Relaxed structures from a DFT study of gaseous MoO(Me-amd)2; name: bis(N,N'-dimethylacetamidinato)oxomolybdenum

They can include metastable forms and fragments. An ion may have rearranged or come apart. Learned potentials proposed many of the starting structures.

The neutral form of Mo(O)(Me-amd)2 (8 C, 18 H, 1 Mo, 4 N and 1 O atoms, singlet), relaxed in ωB97X-D3(BJ):
32
pbc="F F F"
Mo -1.605 -0.362 0.075
O -3.22 -0.726 0.149
C 0.383 -2.48 1.719
N -0.287 -1.944 0.556
C 0.251 -1.923 -0.66
C 1.614 -2.444 -1.027
N -0.542 -1.274 -1.509
C -0.149 -0.978 -2.867
H 0.633 -3.549 1.594
H -0.295 -2.401 2.579
H 1.312 -1.937 1.973
H 2.289 -1.603 -1.25
H 2.054 -3.043 -0.22
H 1.549 -3.062 -1.935
H 0.072 -1.895 -3.441
H -0.979 -0.464 -3.372
H 0.739 -0.32 -2.925
C -0.296 0.876 2.888
N -0.898 0.948 1.577
C -0.538 1.857 0.673
C 0.497 2.919 0.927
N -1.139 1.622 -0.489
C -0.873 2.372 -1.695
H -0.438 1.812 3.458
H -0.778 0.068 3.455
H 0.789 0.663 2.854
H 0.256 3.467 1.85
H 1.484 2.451 1.073
H 0.565 3.632 0.097
H -1.094 3.447 -1.57
H -1.528 1.994 -2.492
H 0.171 2.274 -2.045

The cation of Mo(O)(Me-amd)2 (8 C, 18 H, 1 Mo, 4 N and 1 O atoms, charge +1, doublet), relaxed in ωB97X-D3(BJ):
32
pbc="F F F"
Mo -1.125 -0.252 0.052
O -2.723 -0.609 0.127
C 0.538 -2.634 1.666
N 0.079 -1.875 0.515
C 0.442 -2.085 -0.751
C 1.376 -3.14 -1.242
N -0.178 -1.195 -1.529
C -0.013 -1.095 -2.968
H 0.284 -3.701 1.568
H 0.036 -2.254 2.564
H 1.625 -2.534 1.814
H 2.1 -2.707 -1.948
H 1.913 -3.624 -0.418
H 0.798 -3.904 -1.785
H -0.18 -2.068 -3.456
H -0.757 -0.392 -3.366
H 0.99 -0.726 -3.24
C -0.205 1.04 2.977
N -0.529 1.034 1.562
C -0.424 2.089 0.75
C 0.008 3.451 1.177
N -0.775 1.719 -0.483
C -0.796 2.581 -1.652
H -0.729 1.854 3.501
H -0.532 0.092 3.424
H 0.879 1.146 3.146
H -0.791 3.905 1.786
H 0.908 3.384 1.807
H 0.21 4.103 0.319
H -1.479 3.433 -1.509
H -1.16 2.004 -2.511
H 0.209 2.961 -1.897

The anion of Mo(O)(Me-amd)2 (8 C, 18 H, 1 Mo, 4 N and 1 O atoms, charge -1, doublet), relaxed in ωB97X-D3(BJ):
32
pbc="F F F"
Mo -1.537 -0.356 0.079
O -3.064 -1.074 0.05
C 0.288 -2.498 1.733
N -0.051 -1.67 0.618
C 0.393 -1.959 -0.677
C 1.847 -2.239 -0.958
N -0.328 -1.036 -1.436
C -0.254 -1.006 -2.863
H -0.09 -3.541 1.626
H -0.162 -2.085 2.65
H 1.384 -2.574 1.911
H 2.472 -1.329 -0.766
H 2.233 -3.048 -0.317
H 2.007 -2.537 -2.007
H -0.596 -1.958 -3.329
H -0.906 -0.206 -3.25
H 0.77 -0.811 -3.252
C -0.372 0.911 2.885
N -1.09 1.045 1.64
C -0.68 1.888 0.692
C 0.526 2.785 0.833
N -1.344 1.713 -0.451
C -0.929 2.37 -1.667
H -0.306 1.866 3.442
H -0.91 0.195 3.523
H 0.653 0.518 2.742
H 0.651 3.129 1.869
H 1.429 2.217 0.552
H 0.455 3.66 0.173
H -0.93 3.474 -1.575
H -1.637 2.106 -2.466
H 0.077 2.049 -2.001
